Computed properties of Ca2OsBiO6 (R-3)

Ca2OsBiO6 was derived from Ba2OsBiO6 (R-3; itself a constructed crystal) by replacing Ba by Ca.

Method
r2SCAN: meta-GGA DFT (VASP), gave the structure
G0W0@r2SCAN: many-body GW (VASP), at the r2SCAN geometry
PBEsol: plane-wave DFT (VASP), relaxed for itself

Computing times, on virtual CPUs of a shared Intel Xeon server
Method | k-points | One run
r2SCAN (VASP) | 6×6×6 | 3.4 min on 6 CPUs
PBEsol (VASP) | 6×6×6 | 4 min on 2 CPUs
LAK (VASP) | 6×6×6 | 12 min on 4 CPUs
TASK (VASP) | 6×6×6 | 19 min on 4 CPUs
HSE06 (VASP) | 3×3×3 | 6.9 min on 16 CPUs
G0W0@r2SCAN (VASP) | 4×4×4 | 35 min on 16 CPUs
evGW0@r2SCAN (VASP) | 2×2×2 | 7.6 min on 12 CPUs
One run is the wall time to compute the 10-atom cell from scratch, at fixed geometry with those k-points, plus any analysis of its bands, orbitals and charges, which differs between methods. Semilocal runs correct the energies, forces and stresses of HSE06 (VASP) for a coarse k-mesh, and a single run's time leaves them out.

The G0W0@r2SCAN gap is rough, as its basis and k-mesh aren't fully converged. Spin-orbit coupling is left out of the properties listed below, though the crystal holds Bi and Os. The spins were started parallel, and another order may lie lower. A review of the runs doubts the band gap and spin moment per atom from LAK (VASP), as the run may have ended in a false, metastable or unconverged electronic or spin state. A review of the runs doubts the spin moment per atom from LAK (VASP), as a missing or small moment may come from starting with too little spin, or none.

Structure
The crystal is trigonal (R-3). Its primitive cell in fractional coordinates:
a, b, c = 5.734, 5.734, 5.734 Å; α, β, γ = 61.73°, 61.73°, 61.73°
O 0.2973 0.6158 0.839
O 0.7027 0.3842 0.161
O 0.839 0.2973 0.6158
O 0.161 0.7027 0.3842
O 0.6158 0.839 0.2973
O 0.3842 0.161 0.7027
Ca 0.2753 0.2753 0.2753
Ca 0.7247 0.7247 0.7247
Os 0.5 0.5 0.5
Bi 0 0 0

Properties
Band gap (eV): r2SCAN gives 0.56, G0W0@r2SCAN gives 1.28, PBEsol gives 0.00
Formation energy (eV/atom): r2SCAN gives −2.036, PBEsol gives −1.910
Spin moment per atom (μB): r2SCAN gives 0.30, PBEsol gives 0.29
Volume per atom (Å³): r2SCAN gives 13.85, PBEsol gives 13.67

In r2SCAN the valence edge is mainly Os d and O p; the conduction edge is mainly Os d. The self-consistent evGW0@r2SCAN in the program VASP gives a band gap of 1.37 eV. LAK in the program VASP disagrees on the spin moment per atom, giving 0.00 μB. The hybrid HSE06 in the program VASP disagrees on the band gap, giving 1.60 eV.

Stability
At 0 K, the machine-learned potential MACE-MPA-0 finds no imaginary vibration in a supercell of 80 atoms.